Relaxed structures from a DFT study of Cl substituting for Si at the coincidence interface of B20 CoSi(001) with Ta-terminated WC-type TaN(0001)

They can include metastable forms and reference structures, such as a clean host or a free molecule. Learned potentials proposed many of the starting structures, and made any amorphous part.

A periodic cell (ClCo80N63Si79Ta84), relaxed in r2SCAN with the first 74 atoms held:
307
Lattice="8.7644 0 0 -4.3822 17.5288 0 -0.3116 -1.0505 22.454" pbc="T T T"
Co 3.882 3.992 0.503
Co -0.502 4.121 0.508
Co 3.947 8.681 0.545
Co -0.561 8.758 0.528
Si 7.466 1.862 0.631
Si 3.067 6.29 0.577
Si -1.336 6.476 0.585
Si 2.982 1.716 0.663
Si 3.086 10.933 0.671
Si -1.466 11.014 0.71
Co -0.606 13.179 0.732
Co -0.593 17.106 0.742
Co 4.016 17.264 0.721
Co 4.055 13.082 0.756
Si 3.081 15.164 0.82
Si 1.692 13.062 0.906
Si -1.637 15.138 0.925
Si 1.684 17.248 0.906
Si 1.688 8.6 0.998
Si 1.69 4.043 1.128
Si 6.053 4.155 1.085
Co 0.833 6.434 1.306
Co 5.19 6.435 1.349
Si 6.054 8.641 1.275
Co 0.816 10.894 1.315
Co 5.2 1.917 1.366
Co 0.803 1.946 1.489
Co 0.853 15.151 1.524
Si -2.711 17.23 1.525
Co 5.17 10.843 1.577
Si -2.705 12.961 1.594
Co -3.662 15.147 1.78
N -0.018 4.941 19.437
N -0.019 -0.039 19.543
N 2.909 -0.026 19.532
N 5.828 0.007 19.532
N 7.292 2.448 19.5
N 1.429 2.474 19.473
N 4.379 2.505 19.486
N 2.913 4.954 19.464
N 5.825 4.983 19.461
N -1.473 7.415 19.494
N 1.437 7.44 19.463
N 4.38 7.473 19.518
N 0.001 9.927 19.483
N 2.921 9.933 19.542
N -2.922 9.959 19.544
N -1.463 12.439 19.6
N 1.44 12.474 19.552
N 4.381 12.469 19.633
N -2.93 14.991 19.624
N 0.008 15.025 19.561
N 2.909 14.967 19.618
Ta -1.467 4.138 20.834
Ta 2.89 1.722 20.862
Ta 2.886 6.648 20.875
Ta -1.422 9.074 20.869
Ta 4.372 -0.806 21.004
Ta 7.263 -0.847 20.96
Ta 0.023 1.628 21.005
Ta 5.803 1.726 21.044
Ta 1.437 4.118 21.017
Ta 4.364 4.226 20.956
Ta 0.008 6.552 20.969
Ta 5.821 6.644 21.05
Ta 1.441 9.048 21.025
Ta 4.381 9.159 21.033
Ta 0.008 11.543 21.02
Ta 2.894 11.606 20.99
Ta -1.439 14.159 20.99
Ta 1.46 -0.855 21.132
Ta 1.414 14.095 21.057
Ta -2.907 11.592 21.153
Ta 4.412 14.145 21.185
Co -1.394 5.438 2.611
Co 3 5.399 2.64
Co 7.347 1.002 2.735
Si 3.894 3.243 2.73
Si -0.526 3.28 2.732
Si -0.485 7.737 2.701
Si 3.862 7.712 2.709
Co -1.381 9.9 2.739
Co 2.95 9.85 2.7
Co 3.028 1.014 2.82
Si -0.461 12.118 2.862
Si 3.829 12.094 2.908
Co 2.943 14.174 2.885
Si -0.477 16.401 2.945
Co -1.381 14.22 2.979
Si 3.805 16.448 2.969
Si 0.859 5.491 3.451
Si 5.251 5.487 3.47
Si 0.847 9.912 3.52
Si 0.839 1.09 3.639
Si 5.253 1.065 3.583
Co 1.748 3.224 3.599
Co 6.121 3.22 3.58
Co 1.732 7.657 3.567
Co 6.128 7.659 3.562
Si 5.238 9.895 3.618
Si 0.855 14.243 3.709
Co -2.646 12.028 3.778
Co 1.713 12.022 3.772
Si -3.547 14.251 3.823
Co -2.649 16.384 3.829
Co 1.721 16.367 3.809
Co -0.449 4.179 4.828
Co 3.952 4.168 4.833
Si 3.057 6.317 4.846
Si -1.319 6.329 4.855
Co -0.463 8.577 4.864
Co 3.916 8.561 4.863
Co 3.943 -0.207 5.042
Co 8.298 -0.202 5.047
Si 3.056 1.928 4.976
Si 7.433 1.938 4.976
Si -1.317 10.709 5.024
Si 3.038 10.693 5.015
Co -0.46 12.936 5.075
Co 3.902 12.927 5.072
Si 3.034 15.076 5.149
Si -1.331 15.084 5.159
Si 1.674 4.138 5.684
Si 6.088 4.128 5.707
Co 0.804 6.38 5.715
Co 5.203 6.373 5.715
Si 1.669 8.521 5.723
Si 6.073 8.521 5.738
Co 0.8 1.995 5.838
Co 5.229 1.978 5.826
Si 6.07 -0.262 5.909
Si 1.66 -0.245 5.906
Co 0.792 10.749 5.888
Co 5.176 10.765 5.892
Si -2.702 12.888 5.944
Si 1.675 12.881 5.929
Co -3.593 15.14 6.022
Co 0.808 15.124 5.999
Si 3.907 3.31 7.035
Co 3.02 5.44 6.951
Co -1.338 5.454 6.953
Co 2.999 1.085 7.132
Si 3.889 7.695 7.056
Co -1.384 9.816 7.118
Co 2.969 9.817 7.113
Co 7.401 1.091 7.15
Si -0.484 3.341 7.195
Si -0.531 7.668 7.152
Si -0.516 12.047 7.32
Si 3.866 12.052 7.323
Co -1.403 14.21 7.293
Co 2.985 14.204 7.281
Si -0.502 16.462 7.294
Si 3.873 16.483 7.378
Co 1.744 3.309 7.907
Si 0.854 5.479 7.853
Si 5.37 5.549 7.874
Co 1.71 7.633 7.915
Co 6.088 7.662 7.941
Si 0.818 1.18 8.036
Si 5.285 1.178 8.003
Co 6.212 3.272 8.028
Si 0.829 9.837 8
Si 5.279 9.884 7.991
Co 1.717 11.975 8.14
Si 0.857 14.265 8.136
Co -2.64 11.998 8.19
Si -3.551 14.285 8.151
Co 1.765 16.423 8.187
Co -2.659 16.468 8.157
Co 4.025 4.215 9.042
Si 3.095 6.315 9.125
Co 3.945 8.574 9.178
Co 3.94 -0.087 9.341
Si 3.065 2.037 9.302
Co -0.5 8.582 9.361
Co -0.42 4.246 9.486
Co -0.48 12.973 9.488
Co 3.887 12.966 9.511
Co 8.285 -0.046 9.579
Si 3.045 10.648 9.59
Si -1.345 15.201 9.616
Si -1.345 10.726 9.784
Si 3.019 15.133 9.835
Si 7.419 2.143 9.922
Si 2.074 4.238 9.987
Si 1.891 8.418 10.048
Co 5.085 2.2 10.14
Si 6.015 4.334 10.054
Co 1.159 6.271 10.088
Cl -0.907 6.424 10.078
Co 4.971 6.383 10.112
Si 5.985 8.433 10.119
Si 6.016 -0.041 10.214
Si 1.782 0.054 10.176
Co 0.968 2.247 10.152
Si 1.649 12.813 10.242
Si -2.72 12.99 10.249
Co 0.869 10.538 10.266
Co 5.198 10.665 10.282
Co 0.77 15.207 10.313
Co -3.509 15.274 10.331
Ta 4.322 4.147 12.113
Ta 2.857 6.613 12.139
Ta 2.895 1.587 12.169
Ta 4.3 9.134 12.217
Ta -1.479 9.225 12.239
Ta -1.457 14.164 12.25
Ta -0.025 1.515 12.281
Ta 5.837 1.577 12.338
Ta 7.293 4.017 12.277
Ta 1.361 4.11 12.302
Ta -0.082 6.613 12.326
Ta 5.841 6.668 12.304
Ta 2.914 11.627 12.252
Ta -0.004 11.734 12.304
Ta 4.353 14.071 12.328
Ta 2.926 16.561 12.285
Ta -0.015 16.674 12.28
Ta 1.426 9.202 12.383
Ta -2.949 11.654 12.437
Ta 1.477 14.166 12.42
Ta -2.971 16.588 12.438
N 1.436 2.41 13.709
N 4.351 2.445 13.683
N 5.808 4.94 13.684
N 2.89 4.964 13.665
N 1.426 7.457 13.729
N 4.358 7.466 13.703
N -0.018 -0.098 13.827
N 2.901 -0.062 13.768
N 5.823 -0.093 13.775
N 7.294 2.423 13.775
N -0.054 4.972 13.761
N -1.485 7.509 13.758
N -0.033 10.011 13.773
N 2.909 9.972 13.767
N 5.813 9.961 13.767
N -1.473 12.496 13.81
N 1.444 12.461 13.807
N 4.373 12.454 13.846
N -2.934 14.926 13.808
N 2.927 14.947 13.839
N -0.019 14.984 13.785
Ta 2.902 1.614 15.149
Ta 1.437 4.116 15.149
Ta 4.356 4.119 15.111
Ta 2.9 6.626 15.128
Ta -0.019 1.605 15.193
Ta 5.82 1.607 15.187
Ta 7.274 4.115 15.16
Ta -0.025 6.633 15.178
Ta 5.817 6.627 15.157
Ta -1.483 9.141 15.186
Ta 1.44 9.133 15.201
Ta 4.363 9.13 15.181
Ta -0.017 11.644 15.226
Ta 2.907 11.635 15.226
Ta -1.471 14.139 15.234
Ta -2.934 16.629 15.25
Ta -0.017 16.639 15.209
Ta 2.906 16.631 15.228
Ta -2.935 11.637 15.259
Ta 1.448 14.134 15.257
Ta 4.371 14.128 15.264
N 7.284 2.444 16.622
N 1.443 2.452 16.609
N 4.362 2.459 16.599
N -0.016 4.953 16.6
N 2.902 4.956 16.578
N 5.815 4.958 16.589
N -1.486 7.459 16.615
N 1.445 7.459 16.609
N 4.364 7.463 16.608
N -0.014 9.968 16.645
N -0.015 -0.06 16.672
N 2.906 -0.052 16.653
N 5.827 -0.052 16.657
N 2.911 9.965 16.652
N 5.822 9.964 16.659
N -1.475 12.473 16.695
N 1.451 12.468 16.685
N 4.37 12.469 16.709
N -2.934 14.966 16.709
N -0.015 14.976 16.686
N 2.914 14.967 16.704
Ta 2.906 1.628 18.048
Ta -1.483 4.124 18.027
Ta 1.445 4.127 18.046
Ta 4.365 4.134 18.034
Ta -0.016 6.62 18.049
Ta 2.908 6.625 18.032
Ta -0.018 1.618 18.08
Ta 5.825 1.629 18.082
Ta 5.822 6.63 18.064
Ta -1.476 9.123 18.067
Ta 1.452 9.127 18.085
Ta 4.372 9.132 18.098
Ta -0.009 11.632 18.118
Ta 2.914 11.632 18.128
Ta -1.469 14.142 18.147
Ta 1.45 14.143 18.145
Ta -2.935 16.647 18.146
Ta 2.907 16.647 18.119
Ta -0.013 16.659 18.11
Ta -2.932 11.636 18.162
Ta 4.373 14.139 18.187

A periodic cell (ClCo80N63Si79Ta84), relaxed in r2SCAN with the first 74 atoms held:
307
Lattice="8.7644 0 0 -4.3822 17.5288 0 -0.3116 -1.0505 22.454" pbc="T T T"
Co 3.882 3.992 0.503
Co -0.502 4.121 0.508
Co 3.947 8.681 0.545
Co -0.561 8.758 0.528
Si 7.466 1.862 0.631
Si 3.067 6.29 0.577
Si -1.336 6.476 0.585
Si 2.982 1.716 0.663
Si 3.086 10.933 0.671
Si -1.466 11.014 0.71
Co -0.606 13.179 0.732
Co -0.593 17.106 0.742
Co 4.016 17.264 0.721
Co 4.055 13.082 0.756
Si 3.081 15.164 0.82
Si 1.692 13.062 0.906
Si -1.637 15.138 0.925
Si 1.684 17.248 0.906
Si 1.688 8.6 0.998
Si 1.69 4.043 1.128
Si 6.053 4.155 1.085
Co 0.833 6.434 1.306
Co 5.19 6.435 1.349
Si 6.054 8.641 1.275
Co 0.816 10.894 1.315
Co 5.2 1.917 1.366
Co 0.803 1.946 1.489
Co 0.853 15.151 1.524
Si -2.711 17.23 1.525
Co 5.17 10.843 1.577
Si -2.705 12.961 1.594
Co -3.662 15.147 1.78
N -0.018 4.941 19.437
N -0.019 -0.039 19.543
N 2.909 -0.026 19.532
N 5.828 0.007 19.532
N 7.292 2.448 19.5
N 1.429 2.474 19.473
N 4.379 2.505 19.486
N 2.913 4.954 19.464
N 5.825 4.983 19.461
N -1.473 7.415 19.494
N 1.437 7.44 19.463
N 4.38 7.473 19.518
N 0.001 9.927 19.483
N 2.921 9.933 19.542
N -2.922 9.959 19.544
N -1.463 12.439 19.6
N 1.44 12.474 19.552
N 4.381 12.469 19.633
N -2.93 14.991 19.624
N 0.008 15.025 19.561
N 2.909 14.967 19.618
Ta -1.467 4.138 20.834
Ta 2.89 1.722 20.862
Ta 2.886 6.648 20.875
Ta -1.422 9.074 20.869
Ta 4.372 -0.806 21.004
Ta 7.263 -0.847 20.96
Ta 0.023 1.628 21.005
Ta 5.803 1.726 21.044
Ta 1.437 4.118 21.017
Ta 4.364 4.226 20.956
Ta 0.008 6.552 20.969
Ta 5.821 6.644 21.05
Ta 1.441 9.048 21.025
Ta 4.381 9.159 21.033
Ta 0.008 11.543 21.02
Ta 2.894 11.606 20.99
Ta -1.439 14.159 20.99
Ta 1.46 -0.855 21.132
Ta 1.414 14.095 21.057
Ta -2.907 11.592 21.153
Ta 4.412 14.145 21.185
Co -1.401 5.427 2.613
Co 2.992 5.389 2.644
Co 7.342 0.993 2.732
Si 3.885 3.231 2.734
Si -0.533 3.268 2.736
Si -0.494 7.72 2.706
Si 3.856 7.698 2.715
Co 2.947 9.833 2.699
Co -1.386 9.884 2.74
Co 3.021 1.007 2.822
Si -0.467 12.098 2.86
Si 3.823 12.076 2.905
Co 2.94 14.158 2.877
Si -0.481 16.389 2.942
Co -1.384 14.206 2.974
Si 3.802 16.438 2.968
Si 0.848 5.472 3.457
Si 5.24 5.468 3.471
Si 0.84 9.885 3.522
Si 5.248 1.048 3.581
Si 0.831 1.074 3.646
Co 1.738 3.206 3.608
Co 6.116 3.201 3.584
Co 1.725 7.635 3.574
Co 6.121 7.635 3.569
Si 5.229 9.867 3.617
Si 0.853 14.216 3.7
Co -2.65 11.996 3.773
Co 1.71 11.99 3.766
Si -3.556 14.225 3.814
Co 1.721 16.347 3.802
Co -2.653 16.366 3.828
Co 3.934 4.149 4.839
Co -0.469 4.154 4.838
Si -1.335 6.299 4.872
Si 3.041 6.296 4.857
Co -0.476 8.548 4.873
Co 3.913 8.534 4.88
Co 3.936 -0.228 5.035
Co 8.292 -0.226 5.046
Si 3.033 1.9 4.99
Si 7.423 1.904 4.988
Si -1.329 10.671 5.034
Si 3.03 10.658 5.022
Co -0.463 12.895 5.064
Co 3.895 12.887 5.067
Si -1.343 15.045 5.137
Si 3.031 15.046 5.141
Si 1.651 4.112 5.69
Si 6.072 4.097 5.7
Co 0.78 6.352 5.73
Co 5.193 6.357 5.728
Si 1.659 8.486 5.731
Co 5.21 1.95 5.823
Si 6.069 8.482 5.758
Co 0.787 1.945 5.868
Co 0.788 10.701 5.894
Co 5.17 10.707 5.904
Si -2.721 12.831 5.93
Si 1.667 12.833 5.922
Si -2.741 17.248 5.916
Si 1.691 17.228 5.907
Co -3.611 15.087 6.003
Co 0.808 15.078 5.978
Si 3.869 3.284 7.042
Co -1.385 5.41 7
Co 2.982 5.434 6.966
Si 3.876 7.657 7.095
Co 2.964 9.764 7.128
Co 7.404 1.035 7.171
Co 2.971 1.057 7.159
Si -0.519 3.27 7.181
Si -0.534 7.632 7.167
Co -1.396 9.757 7.153
Co -1.409 14.132 7.243
Si -0.539 16.395 7.213
Si -0.52 11.986 7.306
Si 3.853 11.995 7.321
Co 2.978 14.148 7.257
Si 3.905 16.449 7.432
Si 5.283 5.496 7.827
Co 1.696 3.306 7.892
Si 0.799 5.467 7.866
Co 1.68 7.598 7.93
Si 5.278 1.148 7.967
Co 6.154 3.228 7.988
Co 6.135 7.566 8.027
Si 0.818 9.791 8.019
Si 5.253 9.816 8.012
Co 1.714 11.916 8.143
Si -3.571 14.212 8.129
Si 0.856 14.212 8.114
Co -2.661 16.37 8.09
Si 0.862 1.097 8.185
Co -2.651 11.927 8.17
Co 1.79 16.351 8.173
Co 3.975 4.226 9.054
Co 4.042 -0.214 9.191
Si 3.033 6.313 9.205
Co 3.922 8.52 9.241
Si 3.003 2.082 9.29
Co -0.523 4.239 9.333
Co -0.493 8.482 9.407
Co -0.48 12.891 9.455
Co 3.845 12.879 9.492
Si -1.373 15.026 9.477
Si 3.029 10.593 9.634
Co 8.3 -0.096 9.72
Si -1.344 10.665 9.726
Si 7.412 2.095 9.911
Si 1.963 4.287 9.939
Si -1.372 6.326 9.875
Si 3.021 15.092 9.857
Si 6.003 4.274 10.018
Co 5.04 2.168 10.104
Co 0.926 6.251 10.071
Co 5.027 6.341 10.08
Si 1.794 8.341 10.081
Si 6.037 -0.061 10.203
Co 0.916 2.35 10.205
Si 5.998 8.409 10.153
Si 1.636 12.793 10.239
Si -2.732 12.919 10.237
Co 0.841 10.504 10.284
Co 5.209 10.633 10.294
Co -3.523 15.077 10.278
Co 0.752 15.158 10.275
Cl 2.744 -0.035 10.792
Ta 4.362 4.184 12.12
Ta 2.897 6.642 12.132
Ta 7.321 4.072 12.234
Ta 4.331 9.144 12.237
Ta -1.446 9.249 12.231
Ta -1.463 14.162 12.237
Ta -0.045 1.578 12.303
Ta 5.84 1.605 12.332
Ta 2.894 1.73 12.255
Ta 1.395 4.185 12.314
Ta -0.039 6.679 12.278
Ta 5.875 6.667 12.298
Ta 2.921 11.636 12.255
Ta 0.001 11.75 12.304
Ta 4.349 14.076 12.317
Ta 2.907 16.584 12.299
Ta -0.007 16.671 12.331
Ta 1.46 9.235 12.393
Ta -2.942 11.656 12.449
Ta 1.471 14.174 12.411
Ta -3.04 16.592 12.352
N 1.431 2.456 13.731
N 4.366 2.477 13.707
N -0.039 5.008 13.743
N 2.909 4.995 13.673
N 5.827 4.964 13.68
N -1.473 7.526 13.739
N 1.447 7.488 13.726
N 4.376 7.485 13.713
N -0.028 -0.077 13.806
N 5.826 -0.063 13.784
N 2.896 -0.041 13.766
N 7.29 2.467 13.764
N -0.022 10.028 13.774
N 2.927 9.991 13.781
N 5.828 9.968 13.772
N -1.47 12.513 13.812
N 1.448 12.474 13.808
N 4.38 12.463 13.847
N -2.949 14.959 13.774
N -0.017 14.996 13.786
N 2.921 14.96 13.84
Ta 4.366 4.141 15.12
Ta 2.91 6.647 15.128
Ta -0.018 1.625 15.19
Ta 2.901 1.633 15.164
Ta 5.823 1.629 15.188
Ta 1.442 4.141 15.155
Ta 7.285 4.138 15.152
Ta 5.828 6.647 15.157
Ta -0.015 6.656 15.162
Ta 1.45 9.15 15.206
Ta 4.373 9.143 15.189
Ta -1.472 9.154 15.183
Ta 2.913 11.649 15.229
Ta -0.013 11.66 15.227
Ta -1.474 14.158 15.225
Ta -2.939 16.646 15.224
Ta 2.904 16.646 15.226
Ta -0.022 16.657 15.215
Ta -2.929 11.651 15.262
Ta 1.448 14.148 15.256
Ta 4.37 14.144 15.258
N 2.901 -0.043 16.649
N 1.442 2.467 16.613
N 4.366 2.472 16.605
N 7.286 2.459 16.618
N -0.013 4.969 16.595
N 2.908 4.971 16.581
N 5.822 4.972 16.588
N -1.477 7.47 16.612
N 1.451 7.471 16.608
N 4.371 7.473 16.61
N -0.009 9.979 16.645
N -0.013 -0.048 16.665
N 5.826 -0.039 16.658
N 2.917 9.976 16.656
N 5.829 9.974 16.661
N -1.472 12.486 16.693
N 1.453 12.479 16.686
N 4.373 12.48 16.709
N -2.934 14.98 16.7
N -0.017 14.986 16.685
N 2.914 14.977 16.702
Ta 2.906 1.634 18.05
Ta -1.48 4.131 18.026
Ta 1.446 4.134 18.048
Ta 4.368 4.141 18.036
Ta -0.013 6.627 18.047
Ta 2.911 6.632 18.033
Ta -0.018 1.625 18.079
Ta 5.826 1.636 18.083
Ta 5.827 6.636 18.063
Ta -1.473 9.129 18.066
Ta 1.455 9.133 18.086
Ta 4.376 9.137 18.1
Ta -0.008 11.639 18.118
Ta 2.916 11.639 18.13
Ta -1.469 14.149 18.144
Ta 1.451 14.149 18.145
Ta -2.936 16.653 18.14
Ta -0.013 16.665 18.11
Ta 2.908 16.653 18.117
Ta -2.93 11.642 18.162
Ta 4.374 14.145 18.184

A periodic cell (ClCo80N63Si79Ta84), relaxed in r2SCAN with the first 74 atoms held:
307
Lattice="8.7644 0 0 -4.3822 17.5288 0 -0.3116 -1.0505 22.454" pbc="T T T"
Co 3.882 3.992 0.503
Co -0.502 4.121 0.508
Co 3.947 8.681 0.545
Co -0.561 8.758 0.528
Si 7.466 1.862 0.631
Si 3.067 6.29 0.577
Si -1.336 6.476 0.585
Si 2.982 1.716 0.663
Si 3.086 10.933 0.671
Si -1.466 11.014 0.71
Co -0.606 13.179 0.732
Co -0.593 17.106 0.742
Co 4.016 17.264 0.721
Co 4.055 13.082 0.756
Si 3.081 15.164 0.82
Si 1.692 13.062 0.906
Si -1.637 15.138 0.925
Si 1.684 17.248 0.906
Si 1.688 8.6 0.998
Si 1.69 4.043 1.128
Si 6.053 4.155 1.085
Co 0.833 6.434 1.306
Co 5.19 6.435 1.349
Si 6.054 8.641 1.275
Co 0.816 10.894 1.315
Co 5.2 1.917 1.366
Co 0.803 1.946 1.489
Co 0.853 15.151 1.524
Si -2.711 17.23 1.525
Co 5.17 10.843 1.577
Si -2.705 12.961 1.594
Co -3.662 15.147 1.78
N -0.018 4.941 19.437
N -0.019 -0.039 19.543
N 2.909 -0.026 19.532
N 5.828 0.007 19.532
N 7.292 2.448 19.5
N 1.429 2.474 19.473
N 4.379 2.505 19.486
N 2.913 4.954 19.464
N 5.825 4.983 19.461
N -1.473 7.415 19.494
N 1.437 7.44 19.463
N 4.38 7.473 19.518
N 0.001 9.927 19.483
N 2.921 9.933 19.542
N -2.922 9.959 19.544
N -1.463 12.439 19.6
N 1.44 12.474 19.552
N 4.381 12.469 19.633
N -2.93 14.991 19.624
N 0.008 15.025 19.561
N 2.909 14.967 19.618
Ta -1.467 4.138 20.834
Ta 2.89 1.722 20.862
Ta 2.886 6.648 20.875
Ta -1.422 9.074 20.869
Ta 4.372 -0.806 21.004
Ta 7.263 -0.847 20.96
Ta 0.023 1.628 21.005
Ta 5.803 1.726 21.044
Ta 1.437 4.118 21.017
Ta 4.364 4.226 20.956
Ta 0.008 6.552 20.969
Ta 5.821 6.644 21.05
Ta 1.441 9.048 21.025
Ta 4.381 9.159 21.033
Ta 0.008 11.543 21.02
Ta 2.894 11.606 20.99
Ta -1.439 14.159 20.99
Ta 1.46 -0.855 21.132
Ta 1.414 14.095 21.057
Ta -2.907 11.592 21.153
Ta 4.412 14.145 21.185
Co -1.405 5.434 2.611
Co 2.987 5.395 2.641
Co 7.332 0.99 2.727
Si 3.878 3.235 2.725
Si -0.539 3.273 2.727
Si -0.497 7.726 2.705
Si 3.853 7.702 2.714
Co 2.943 9.838 2.701
Co -1.39 9.889 2.743
Co 3.014 1.008 2.816
Si -0.472 12.102 2.866
Si 3.82 12.078 2.909
Co 2.933 14.159 2.881
Si -0.493 16.386 2.943
Co -1.393 14.208 2.981
Si 3.791 16.434 2.965
Si 0.843 5.479 3.452
Si 5.235 5.475 3.468
Si 0.836 9.891 3.526
Si 5.235 1.048 3.575
Si 0.821 1.071 3.631
Co 1.73 3.216 3.591
Co 6.106 3.211 3.566
Co 1.72 7.641 3.572
Co 6.115 7.642 3.568
Si 5.225 9.872 3.621
Si 0.843 14.221 3.71
Co -2.656 12.002 3.785
Co 1.705 11.996 3.775
Si -3.561 14.231 3.823
Co 1.705 16.347 3.798
Co -2.664 16.364 3.827
Co -0.483 4.164 4.824
Co 3.923 4.156 4.827
Si -1.343 6.308 4.867
Si 3.034 6.3 4.855
Co 3.906 8.536 4.881
Co -0.481 8.554 4.874
Co 3.91 -0.226 5.032
Co 8.275 -0.229 5.038
Si 3.024 1.91 4.965
Si 7.402 1.911 4.953
Si -1.335 10.679 5.044
Si 3.024 10.66 5.027
Co -0.478 12.909 5.077
Co 3.896 12.892 5.073
Si 3.017 15.051 5.143
Si -1.357 15.056 5.166
Si 1.643 4.122 5.675
Si 6.058 4.104 5.689
Co 0.773 6.354 5.725
Co 5.185 6.358 5.726
Si 1.652 8.484 5.731
Co 0.766 1.974 5.812
Co 5.191 1.962 5.805
Si 6.062 8.483 5.761
Si 1.618 -0.278 5.909
Co 0.779 10.704 5.903
Co 5.166 10.708 5.91
Si 1.654 12.841 5.928
Si 1.653 17.241 5.889
Si -2.723 12.847 5.957
Co -3.618 15.107 6.026
Co 0.784 15.092 6.001
Si 3.859 3.288 7.029
Co -1.398 5.418 6.991
Co 2.97 5.426 6.964
Co 2.948 1.07 7.116
Co 7.354 1.066 7.11
Si -0.545 3.294 7.149
Si 3.866 7.644 7.096
Co 2.957 9.749 7.129
Si -0.542 7.628 7.165
Co -1.402 9.756 7.156
Co 2.969 14.15 7.242
Si -0.523 12.015 7.314
Si 3.842 11.985 7.314
Co -1.428 14.172 7.297
Si -0.546 16.444 7.277
Si 3.817 16.427 7.429
Si 5.27 5.485 7.826
Co 1.697 3.283 7.882
Si 0.789 5.45 7.856
Co 1.672 7.578 7.933
Si 5.223 1.149 7.968
Si 0.785 1.18 8.005
Co 6.13 3.231 7.972
Co 6.126 7.553 8.026
Si 0.809 9.772 8.018
Si 5.246 9.803 8.016
Co 1.697 11.891 8.129
Si 0.887 14.252 8.149
Co 1.677 16.465 8.128
Co -2.637 11.916 8.177
Si -3.62 14.219 8.16
Co -2.7 16.45 8.155
Co 3.965 4.204 9.051
Si 3.021 6.283 9.211
Co 3.912 8.488 9.244
Co 3.874 -0.096 9.33
Si 2.997 2.025 9.302
Co -0.539 4.223 9.324
Co -0.497 8.459 9.405
Co 8.261 0.111 9.508
Co 3.89 12.649 9.496
Co -0.473 12.926 9.474
Si -1.327 15.152 9.534
Si 3.023 10.518 9.651
Si -1.345 10.656 9.722
Si 1.957 4.239 9.929
Si -1.379 6.306 9.872
Si 7.37 2.159 9.968
Si 5.986 4.261 10.021
Co 5.018 2.161 10.118
Co 0.914 6.202 10.065
Co 5.02 6.324 10.083
Si 1.767 8.289 10.098
Si 1.72 0.047 10.182
Si 5.975 0.01 10.168
Co 0.919 2.279 10.164
Si 5.999 8.387 10.153
Si 1.624 12.643 10.237
Si -2.713 12.956 10.213
Co 0.821 10.465 10.299
Co 5.237 10.59 10.305
Co -3.381 15.221 10.303
Co 0.709 15.215 10.28
Cl 3.116 15.094 10.567
Ta 4.347 4.159 12.117
Ta 2.896 6.633 12.13
Ta 2.908 1.601 12.156
Ta 7.329 4.078 12.239
Ta 4.339 9.137 12.239
Ta -1.443 9.242 12.226
Ta -1.456 14.177 12.242
Ta -0.017 1.552 12.287
Ta 5.846 1.637 12.336
Ta 1.409 4.15 12.306
Ta -0.028 6.681 12.271
Ta 5.875 6.657 12.297
Ta 2.938 11.625 12.261
Ta -0.007 11.741 12.313
Ta -0.02 16.69 12.264
Ta 1.47 9.231 12.401
Ta -2.937 11.658 12.431
Ta 4.392 14.079 12.378
Ta 1.461 14.155 12.395
Ta 2.911 16.681 12.359
Ta -2.956 16.602 12.459
N 1.448 2.432 13.706
N 4.359 2.466 13.682
N -0.03 5.004 13.733
N 2.911 4.979 13.666
N 5.833 4.958 13.678
N -1.469 7.521 13.735
N 1.453 7.482 13.725
N 4.38 7.477 13.712
N -0.018 -0.069 13.84
N 5.825 -0.058 13.777
N 2.911 -0.043 13.768
N 7.308 2.466 13.76
N -0.017 10.022 13.774
N 2.936 9.988 13.788
N 5.833 9.969 13.764
N -1.465 12.508 13.816
N 1.451 12.475 13.803
N -2.924 14.94 13.819
N -0.011 14.998 13.772
N 2.927 14.966 13.831
N 4.391 12.466 13.854
Ta 2.91 1.63 15.148
Ta 1.448 4.134 15.144
Ta 4.369 4.136 15.111
Ta 7.291 4.136 15.149
Ta 2.914 6.641 15.126
Ta -0.01 1.626 15.194
Ta 5.828 1.629 15.187
Ta 5.832 6.641 15.155
Ta -0.011 6.651 15.159
Ta -1.468 9.15 15.181
Ta 1.455 9.146 15.207
Ta 4.378 9.141 15.189
Ta 2.918 11.648 15.231
Ta -0.008 11.656 15.228
Ta -1.464 14.15 15.236
Ta 2.91 16.648 15.24
Ta -0.012 16.654 15.206
Ta -2.924 11.647 15.262
Ta 1.455 14.148 15.25
Ta 4.377 14.141 15.274
Ta -2.93 16.645 15.256
N 1.45 2.465 16.607
N 4.368 2.47 16.598
N 7.29 2.459 16.618
N -0.008 4.966 16.592
N 2.911 4.966 16.577
N 5.825 4.969 16.585
N -1.474 7.467 16.61
N 1.454 7.467 16.607
N 4.373 7.47 16.608
N -0.006 9.975 16.645
N -0.009 -0.048 16.676
N 2.912 -0.042 16.652
N 5.829 -0.039 16.658
N 2.921 9.975 16.656
N 5.832 9.972 16.66
N -1.468 12.482 16.696
N 1.456 12.478 16.684
N 4.377 12.478 16.713
N -2.929 14.976 16.712
N -0.009 14.986 16.682
N 2.916 14.975 16.704
Ta 2.909 1.634 18.048
Ta -1.478 4.131 18.024
Ta 1.449 4.133 18.045
Ta 4.369 4.14 18.033
Ta -0.012 6.625 18.045
Ta 2.913 6.63 18.032
Ta -0.015 1.626 18.081
Ta 5.828 1.636 18.082
Ta 5.828 6.634 18.062
Ta -1.471 9.127 18.065
Ta 1.457 9.13 18.086
Ta 4.377 9.136 18.1
Ta -0.006 11.637 18.119
Ta 2.918 11.637 18.131
Ta -1.466 14.147 18.148
Ta 1.453 14.148 18.145
Ta -2.933 16.653 18.149
Ta -0.01 16.665 18.11
Ta 2.909 16.653 18.122
Ta -2.928 11.64 18.164
Ta 4.376 14.143 18.189
